Relaxed crystal structures

La2Au3Sb (Pmm2), relaxed in r2SCAN:
{"group": "Pmm2", "cell": {"a": 3.998, "b": 4.605, "c": 8.398}, "sites": [["La", "1a", 0, 0, 0], ["La", "1b", 0, 0.5, 0.4807], ["Au", "1c", 0.5, 0, 0.3263], ["Au", "1c", 0.5, 0, 0.6498], ["Au", "1d", 0.5, 0.5, 0.1553], ["Sb", "1d", 0.5, 0.5, 0.8248]]}

LaAuSb (P63mc), relaxed in r2SCAN:
{"group": "P6_3mc", "cell": {"a": 4.575, "c": 9.054}, "sites": [["La", "2a", 0, 0, 0], ["Au", "2b", "1/3", "2/3", 0.8032], ["Sb", "2b", "1/3", "2/3", 0.2347]]}

Au2Sn3Sb (R-3), relaxed in r2SCAN:
{"group": "R-3", "cell": {"a": 9.457, "c": 11.683}, "sites": [["Au", "3a", 0, 0, 0], ["Au", "9e", 0.5, 0, 0], ["Sb", "6c", 0, 0, 0.377], ["Sn", "18f", -0.0821, -0.6675, 0.2103]]}

Au2In3Sb (Pn-3m), relaxed in r2SCAN:
{"group": "Pn-3m", "origin": 2, "cell": {"a": 6.65}, "sites": [["Au", "4b", 0, 0, 0], ["Sb", "2a", 0.25, 0.25, 0.25], ["In", "6d", 0.25, 0.75, 0.75]]}

Au2In3Sb (Cmmm), relaxed in r2SCAN:
{"group": "Cmmm", "cell": {"a": 13.268, "b": 9.48, "c": 4.654}, "sites": [["Au", "2a", 0, 0, 0], ["Au", "2b", 0.5, 0, 0], ["Au", "4f", 0.25, 0.25, 0.5], ["Sb", "4h", 0.1309, 0, 0.5], ["In", "4h", 0.3771, 0, 0.5], ["In", "8p", 0.1236, 0.256, 0]]}

Au3In5Sb (Imm2), relaxed in r2SCAN:
{"group": "Imm2", "cell": {"a": 4.664, "b": 14.079, "c": 6.626}, "sites": [["Au", "2a", 0, 0, 0], ["Au", "4d", 0, 0.3326, 0.0027], ["Sb", "2b", 0, 0.5, 0.7517], ["In", "2b", 0, 0.5, 0.251], ["In", "4d", 0, 0.171, 0.2526], ["In", "4d", 0, 0.1659, 0.7526]]}

Ca3Au3Sb4 (I-43d), relaxed in PBE:
{"group": "I-43d", "cell": {"a": 10.16}, "sites": [["Ca", "12a", 0.375, 0, 0.25], ["Au", "12b", 0.875, 0, 0.25], ["Sb", "16c", 0.0765, 0.0765, 0.0765]]}

Au2In3Sb (I-42d), relaxed in r2SCAN:
{"group": "I-42d", "cell": {"a": 5.941, "c": 17.249}, "sites": [["Sb", "4a", 0, 0, 0], ["In", "4b", 0, 0, 0.5], ["Au", "8d", 0.2713, 0.25, 0.125], ["In", "8d", 0.7594, 0.25, 0.125]]}

Au2In3Sb (I-42d), relaxed in r2SCAN:
{"group": "I-42d", "cell": {"a": 6.647, "c": 13.241}, "sites": [["Sb", "4a", 0, 0, 0], ["In", "4b", 0, 0, 0.5], ["Au", "8d", 0.2514, 0.25, 0.125], ["In", "8c", 0, 0, 0.2534]]}

Sr3Au3Sb4 (I-43d), relaxed in PBE:
{"group": "I-43d", "cell": {"a": 10.429}, "sites": [["Sr", "12a", 0.375, 0, 0.25], ["Au", "12b", 0.875, 0, 0.25], ["Sb", "16c", 0.076, 0.076, 0.076]]}

Ca3Au3Sb4 (I-43d), relaxed in r2SCAN:
{"group": "I-43d", "cell": {"a": 10.108}, "sites": [["Ca", "12a", 0.375, 0, 0.25], ["Au", "12b", 0.875, 0, 0.25], ["Sb", "16c", 0.0718, 0.0718, 0.0718]]}
